Relaxed structures: P-3m1 Cs2PtC2(10-10) on P63/mmc MnTe(10-12)

4 cells of Cs2PtC2(10-10) on 3 of MnTe(10-12), with [0001] along [4-2-2-3]; the film is strained by +3.0% and −1.0% in the plane and −1.1% along its normal. The learned potential PET-MAD placed the film on the substrate, for up to three pairs of terminations. DFT then relaxed up to 6 Å on each side of the interface, with the rest of the substrate held and the rest of the film rigid, and the same atoms of each slab alone.

The interface (40 C, 40 Cs, 60 Mn, 20 Pt and 60 Te atoms), relaxed in r2SCAN+rVV10:
220
Lattice="4.1127 9.6915 0 -12.3379 0 0 0 0 64" pbc="T T F"
Te -10.28 2.885 7.509
Te -6.167 2.885 7.509
Te -2.055 2.885 7.509
Mn -8.224 1.053 8.149
Mn -4.112 1.053 8.149
Mn 0.001 1.053 8.149
Mn -6.171 5.636 8.315
Mn -2.059 5.636 8.315
Mn 2.054 5.636 8.315
Te -6.168 8.469 8.273
Te -2.056 8.469 8.273
Te 2.057 8.469 8.273
Te -8.224 5.329 10.197
Te -4.112 5.329 10.197
Te 0.001 5.329 10.197
Mn -10.281 3.224 10.453
Mn -6.169 3.224 10.453
Mn -2.056 3.224 10.453
Mn -8.224 8.206 10.479
Mn -4.111 8.206 10.479
Mn 0.002 8.206 10.479
Te -8.224 1.311 11.016
Te -4.111 1.311 11.016
Te 0.002 1.311 11.016
Te -6.169 7.89 12.702
Te -2.056 7.89 12.702
Te 2.056 7.89 12.702
Mn -10.282 1.058 13.104
Mn -6.169 1.058 13.104
Mn -2.056 1.058 13.104
Mn -8.225 5.904 13.104
Mn -4.113 5.904 13.104
Mn 0 5.904 13.104
Te -10.282 3.917 13.507
Te -6.169 3.917 13.507
Te -2.056 3.917 13.507
Te -8.225 0.817 15.117
Te -4.113 0.817 15.117
Te 0 0.817 15.117
Mn -8.225 3.676 15.519
Mn -4.113 3.676 15.519
Mn 0 3.676 15.519
Mn -6.169 8.522 15.519
Mn -2.056 8.522 15.519
Mn 2.056 8.522 15.519
Te -8.225 6.535 15.922
Te -4.113 6.535 15.922
Te 0 6.535 15.922
Te -10.282 3.435 17.532
Te -6.169 3.435 17.532
Te -2.056 3.435 17.532
Mn -8.225 1.448 17.934
Mn -4.113 1.448 17.934
Mn 0 1.448 17.934
Mn -6.169 6.294 17.934
Mn -2.056 6.294 17.934
Mn 2.056 6.294 17.934
Te -6.169 9.153 18.337
Te -2.056 9.153 18.337
Te 2.056 9.153 18.337
Te -8.225 6.052 19.947
Te -4.113 6.052 19.947
Te 0 6.052 19.947
Mn -10.282 4.066 20.349
Mn -6.169 4.066 20.349
Mn -2.056 4.066 20.349
Mn -8.225 8.912 20.349
Mn -4.113 8.912 20.349
Mn 0 8.912 20.349
Te -8.225 2.079 20.752
Te -4.113 2.079 20.752
Te 0 2.079 20.752
Te -6.169 8.67 22.362
Te -2.056 8.67 22.362
Te 2.056 8.67 22.362
Mn -10.282 1.838 22.764
Mn -6.169 1.838 22.764
Mn -2.056 1.838 22.764
Mn -8.225 6.684 22.764
Mn -4.113 6.684 22.764
Mn 0 6.684 22.764
Te -10.282 4.697 23.167
Te -6.169 4.697 23.167
Te -2.056 4.697 23.167
Te -8.225 1.597 24.777
Te -4.113 1.597 24.777
Te 0 1.597 24.777
Mn -8.225 4.456 25.179
Mn -4.113 4.456 25.179
Mn 0 4.456 25.179
Mn -6.169 9.302 25.179
Mn -2.056 9.302 25.179
Mn 2.056 9.302 25.179
Te -8.225 7.295 25.689
Te -4.115 7.297 25.685
Te 0.004 7.295 25.679
Te -10.276 4.185 27.214
Te -6.169 4.182 27.193
Te -2.057 4.196 27.204
Mn -8.229 2.261 27.735
Mn -0.006 2.275 27.747
Mn -4.097 2.281 27.753
Mn -6.167 6.977 27.843
Mn -2.067 6.994 27.823
Mn 2.069 6.981 27.831
Te -10.295 0.188 28.005
Te -6.158 0.208 27.981
Te -2.047 0.193 28.024
Mn -4.097 9.607 29.744
Mn -8.219 9.623 29.823
Mn -0.013 9.655 29.798
Mn -6.176 4.53 29.929
Te -0.003 6.8 29.922
Mn -10.235 4.528 29.988
Mn -2.069 4.549 29.97
Te -8.22 6.749 29.992
Te -4.117 6.781 29.973
Te -8.211 2.608 30.604
Te -4.123 2.667 30.614
Te 0.02 2.678 30.586
Cs -6.847 4.662 33.891
Cs 0.268 6.885 33.924
Cs -4.813 9.525 33.89
Cs -1.836 2.105 33.991
C -5.754 0.103 35.615
C -11.346 1.389 35.617
Pt -4.981 1.939 35.65
C -10.856 2.567 35.605
Pt -10.069 4.398 35.62
C -3.694 4.947 35.628
C -9.287 6.234 35.613
Pt -2.906 6.779 35.624
C -8.796 7.411 35.594
C -2.127 8.614 35.617
Pt -8.012 9.243 35.611
C -4.197 3.775 35.652
Cs -8.072 1.954 37.236
Cs -0.874 4.34 37.235
Cs -6.009 6.79 37.231
Cs 1.174 9.166 37.222
Cs -11.6 0.995 38.855
Cs -4.405 3.427 38.871
Cs -9.539 5.845 38.856
Cs -2.348 8.28 38.854
C -8.792 0.341 40.457
Pt -2.427 0.941 40.461
C -8.401 1.545 40.463
C -1.595 2.764 40.457
Pt -7.568 3.364 40.461
C -1.203 3.968 40.463
C -6.735 5.187 40.457
Pt -0.371 5.786 40.461
C -6.344 6.391 40.463
C 0.462 7.61 40.457
Pt -5.511 8.209 40.461
C 0.853 8.814 40.463
Cs -5.581 0.833 42.062
Cs -10.722 3.256 42.062
Cs -3.524 5.679 42.062
Cs -8.665 8.101 42.062
Cs -1.854 2.282 43.684
Cs -6.994 4.705 43.684
Cs 0.203 7.127 43.684
Cs -4.938 9.55 43.684
C -5.83 0.334 45.294
C -11.362 1.553 45.288
Pt -4.997 2.152 45.291
C -10.971 2.757 45.294
C -4.165 3.975 45.288
Pt -10.138 4.575 45.291
C -3.774 5.18 45.294
C -9.306 6.398 45.288
Pt -2.941 6.998 45.291
C -8.915 7.603 45.294
C -2.109 8.821 45.288
Pt -8.082 9.421 45.291
Cs -8.151 2.044 46.893
Cs -0.954 4.467 46.893
Cs -6.095 6.89 46.893
Cs 1.102 9.313 46.893
Cs -11.621 1.07 48.515
Cs -4.424 3.493 48.515
Cs -9.565 5.916 48.515
Cs -2.368 8.339 48.515
C -8.792 0.341 50.119
Pt -2.427 0.941 50.122
C -8.401 1.545 50.124
C -1.595 2.764 50.119
Pt -7.568 3.364 50.122
C -1.203 3.968 50.124
C -6.735 5.187 50.119
Pt -0.371 5.786 50.122
C -6.344 6.391 50.124
C 0.462 7.61 50.119
Pt -5.511 8.209 50.122
C 0.853 8.814 50.124
Cs -5.581 0.833 51.724
Cs -10.722 3.256 51.724
Cs -3.524 5.679 51.724
Cs -8.665 8.101 51.724
Cs -1.956 2.357 53.284
Cs -7.097 4.78 53.284
Cs 0.1 7.203 53.284
Cs -5.041 9.626 53.284
Pt -12.208 0.069 54.933
C -5.789 0.654 54.915
C -11.425 1.905 54.929
Pt -5.011 2.492 54.933
C -10.93 3.077 54.915
C -4.228 4.328 54.929
Pt -10.152 4.914 54.933
C -3.733 5.5 54.915
C -9.369 6.751 54.929
Pt -2.955 7.337 54.933
C -8.873 7.923 54.915
C -2.172 9.174 54.929
Cs -8.282 2.048 56.481
Cs -1.084 4.471 56.481
Cs -6.225 6.894 56.481
Cs 0.972 9.317 56.481

The strained slab of P-3m1 Cs2PtC2(10-10) alone (40 C, 40 Cs and 20 Pt atoms), relaxed in r2SCAN+rVV10:
100
Lattice="4.1127 9.6915 0 -12.3379 0 0 0 0 35.84" pbc="T T F"
Cs -1.713 2.217 6.757
Cs -6.855 4.638 6.756
Cs 0.344 7.06 6.756
Cs -4.798 9.481 6.757
C -11.401 1.204 8.249
Pt -4.988 1.798 8.247
C -10.909 2.38 8.236
C -4.203 3.631 8.249
Pt -10.131 4.217 8.247
C -3.71 4.806 8.237
C -9.345 6.05 8.249
Pt -2.931 6.643 8.247
C -8.852 7.225 8.237
C -2.146 8.477 8.249
Pt -8.074 9.062 8.246
C -1.654 9.652 8.237
Cs -8.042 1.96 9.916
Cs -0.845 4.386 9.916
Cs -5.985 6.807 9.916
Cs 1.212 9.231 9.916
Cs -11.602 1.024 11.473
Cs -4.405 3.445 11.474
Cs -9.545 5.87 11.473
Cs -2.349 8.291 11.473
C -8.802 0.395 13.09
Pt -2.437 0.994 13.093
C -8.411 1.599 13.095
C -1.605 2.818 13.09
Pt -7.578 3.417 13.093
C -1.213 4.022 13.095
C -6.745 5.241 13.09
Pt -0.381 5.84 13.093
C -6.354 6.445 13.095
C 0.452 7.663 13.09
Pt -5.521 8.263 13.093
C 0.843 8.868 13.095
Cs -5.591 0.886 14.694
Cs -10.732 3.309 14.694
Cs -3.534 5.732 14.694
Cs -8.675 8.155 14.694
Cs -1.864 2.335 16.316
Cs -7.004 4.758 16.316
Cs 0.193 7.181 16.316
Cs -4.948 9.604 16.316
C -5.84 0.388 17.926
C -11.372 1.606 17.921
Pt -5.007 2.206 17.924
C -10.981 2.811 17.926
C -4.175 4.029 17.921
Pt -10.148 4.629 17.924
C -3.784 5.234 17.926
C -9.316 6.452 17.921
Pt -2.951 7.051 17.924
C -8.925 7.656 17.926
C -2.119 8.875 17.921
Pt -8.092 9.474 17.924
Cs -8.161 2.098 19.525
Cs -0.964 4.521 19.525
Cs -6.105 6.944 19.525
Cs 1.092 9.367 19.525
Cs -11.631 1.124 21.147
Cs -4.434 3.547 21.147
Cs -9.575 5.97 21.147
Cs -2.378 8.393 21.147
C -8.802 0.395 22.752
Pt -2.437 0.994 22.755
C -8.411 1.599 22.757
C -1.605 2.818 22.752
Pt -7.578 3.417 22.755
C -1.213 4.022 22.757
C -6.745 5.241 22.752
Pt -0.381 5.84 22.755
C -6.354 6.445 22.757
C 0.452 7.663 22.752
Pt -5.521 8.263 22.755
C 0.843 8.868 22.757
Cs -5.591 0.886 24.356
Cs -10.732 3.309 24.356
Cs -3.534 5.732 24.356
Cs -8.675 8.155 24.356
Cs -1.966 2.411 25.917
Cs -7.107 4.834 25.917
Cs 0.09 7.256 25.917
Cs -5.051 9.679 25.917
C -5.799 0.708 27.547
C -10.94 3.131 27.547
C -3.743 5.553 27.547
C -8.884 7.976 27.547
Pt -12.218 0.122 27.566
C -11.435 1.959 27.562
Pt -5.021 2.545 27.566
C -4.238 4.382 27.562
Pt -10.162 4.968 27.566
C -9.379 6.805 27.562
Pt -2.965 7.391 27.566
C -2.182 9.228 27.562
Cs -8.292 2.102 29.113
Cs -1.094 4.525 29.113
Cs -6.235 6.948 29.113
Cs 0.962 9.371 29.113
